Relaxed crystal structures

TiO2 (C2/m), relaxed in r2SCAN:
{"group": "C2/m", "cell": {"a": 15.245, "b": 3.722, "c": 12.353, "beta": 118.96}, "sites": [["Ti", "4i", 0.1038, 0, 0.996], ["Ti", "4i", 0.7727, 0, 0.1888], ["Ti", "4i", 0.1377, 0, 0.2779], ["Ti", "4i", 0.8186, 0, 0.4577], ["O", "4i", 0.6326, 0, 0.0346], ["O", "4i", 0.2294, 0, 0.1769], ["O", "4i", 0.679, 0, 0.2904], ["O", "4i", 0.2756, 0, 0.4455], ["O", "4i", 0.8453, 0, 0.1112], ["O", "4i", 0.0337, 0, 0.116], ["O", "4i", 0.8695, 0, 0.3552], ["O", "4i", 0.0837, 0, 0.3776]]}

TiO2 (I4/m), relaxed in r2SCAN:
{"group": "I4/m", "cell": {"a": 10.196, "c": 2.959}, "sites": [["Ti", "8h", 0.3587, 0.175, 0], ["O", "8h", 0.1561, 0.209, 0], ["O", "8h", 0.5419, 0.1632, 0]]}

TiO2 (C2/m), relaxed in r2SCAN:
{"group": "C2/m", "cell": {"a": 28.795, "b": 3.722, "c": 11.623, "beta": 97.6}, "sites": [["Ti", "4i", 0.5416, 0, 0.0945], ["Ti", "4i", 0.1285, 0, 0.1424], ["Ti", "4i", 0.8726, 0, 0.2248], ["Ti", "4i", 0.4595, 0, 0.2333], ["Ti", "4i", 0.2081, 0, 0.3173], ["Ti", "4i", 0.7924, 0, 0.3457], ["Ti", "4i", 0.5388, 0, 0.4277], ["Ti", "4i", 0.1244, 0, 0.4576], ["O", "4i", 0.4729, 0, 0.0733], ["O", "4i", 0.6136, 0, 0.1016], ["O", "4i", 0.0563, 0, 0.1041], ["O", "4i", 0.1914, 0, 0.1564], ["O", "4i", 0.8097, 0, 0.1967], ["O", "4i", 0.9446, 0, 0.233], ["O", "4i", 0.3872, 0, 0.1935], ["O", "4i", 0.5275, 0, 0.2569], ["O", "4i", 0.1353, 0, 0.2975], ["O", "4i", 0.2777, 0, 0.3468], ["O", "4i", 0.7228, 0, 0.3277], ["O", "4i", 0.8654, 0, 0.3755], ["O", "4i", 0.4717, 0, 0.4064], ["O", "4i", 0.6098, 0, 0.452], ["O", "4i", 0.0535, 0, 0.4332], ["O", "4i", 0.1911, 0, 0.48]]}

TiO2 (C2/m), relaxed in r2SCAN:
{"group": "C2/m", "cell": {"a": 28.849, "b": 3.745, "c": 18.209, "beta": 129.24}, "sites": [["Ti", "4i", 0.5674, 0, 0.0755], ["Ti", "4i", 0.1695, 0, 0.1274], ["Ti", "4i", 0.9376, 0, 0.1909], ["Ti", "4i", 0.522, 0, 0.1898], ["Ti", "4i", 0.2958, 0, 0.2639], ["Ti", "4i", 0.8852, 0, 0.2796], ["Ti", "4i", 0.6547, 0, 0.3435], ["Ti", "4i", 0.2544, 0, 0.3893], ["Ti", "4i", 0.0271, 0, 0.454], ["Ti", "4i", 0.6142, 0, 0.4634], ["O", "4i", 0.4924, 0, 0.0596], ["O", "4i", 0.6442, 0, 0.0944], ["O", "4i", 0.0838, 0, 0.0834], ["O", "4i", 0.2344, 0, 0.1338], ["O", "4i", 0.8646, 0, 0.1612], ["O", "4i", 0.0075, 0, 0.1883], ["O", "4i", 0.4434, 0, 0.1662], ["O", "4i", 0.5975, 0, 0.2085], ["O", "4i", 0.2201, 0, 0.2534], ["O", "4i", 0.3715, 0, 0.2819], ["O", "4i", 0.8133, 0, 0.2722], ["O", "4i", 0.9682, 0, 0.3116], ["O", "4i", 0.5818, 0, 0.3293], ["O", "4i", 0.7366, 0, 0.3799], ["O", "4i", 0.172, 0, 0.3521], ["O", "4i", 0.3253, 0, 0.3994], ["O", "4i", 0.9483, 0, 0.4236], ["O", "4i", 0.0984, 0, 0.4597], ["O", "4i", 0.5409, 0, 0.453], ["O", "4i", 0.6875, 0, 0.4782]]}

TiO2 (C2/m), relaxed in r2SCAN:
{"group": "C2/m", "cell": {"a": 28.798, "b": 3.74, "c": 19.448, "beta": 97.66}, "sites": [["Ti", "4i", 0.0398, 0, 0.4564], ["Ti", "4i", 0.5712, 0, 0.3447], ["Ti", "4i", 0.5841, 0, 0.7309], ["Ti", "4i", 0.0899, 0, 0.6065], ["Ti", "4i", 0.1178, 0, 0.9982], ["Ti", "4i", 0.6201, 0, 0.8731], ["Ti", "4i", 0.6435, 0, 0.2596], ["Ti", "4i", 0.1562, 0, 0.1395], ["Ti", "4i", 0.1707, 0, 0.5251], ["Ti", "4i", 0.6989, 0, 0.4121], ["Ti", "4i", 0.7124, 0, 0.794], ["Ti", "4i", 0.2234, 0, 0.6728], ["Ti", "4i", 0.2475, 0, 0.0611], ["O", "4i", 0.0272, 0, 0.5547], ["O", "4i", 0.0539, 0, 0.3575], ["O", "4i", 0.5447, 0, 0.4382], ["O", "4i", 0.5786, 0, 0.2543], ["O", "4i", 0.5642, 0, 0.8158], ["O", "4i", 0.5882, 0, 0.6269], ["O", "4i", 0.073, 0, 0.7044], ["O", "4i", 0.1039, 0, 0.5099], ["O", "4i", 0.0993, 0, 0.0839], ["O", "4i", 0.1232, 0, 0.8941], ["O", "4i", 0.6061, 0, 0.9712], ["O", "4i", 0.6421, 0, 0.7753], ["O", "4i", 0.6333, 0, 0.3629], ["O", "4i", 0.6566, 0, 0.1616], ["O", "4i", 0.1485, 0, 0.2401], ["O", "4i", 0.1761, 0, 0.042], ["O", "4i", 0.1588, 0, 0.6216], ["O", "4i", 0.1933, 0, 0.4316], ["O", "4i", 0.6759, 0, 0.5058], ["O", "4i", 0.7086, 0, 0.3155], ["O", "4i", 0.6933, 0, 0.8875], ["O", "4i", 0.7204, 0, 0.6933], ["O", "4i", 0.213, 0, 0.7725], ["O", "4i", 0.2354, 0, 0.5761], ["O", "4i", 0.2283, 0, 0.1536], ["O", "4i", 0.2541, 0, 0.9603]]}
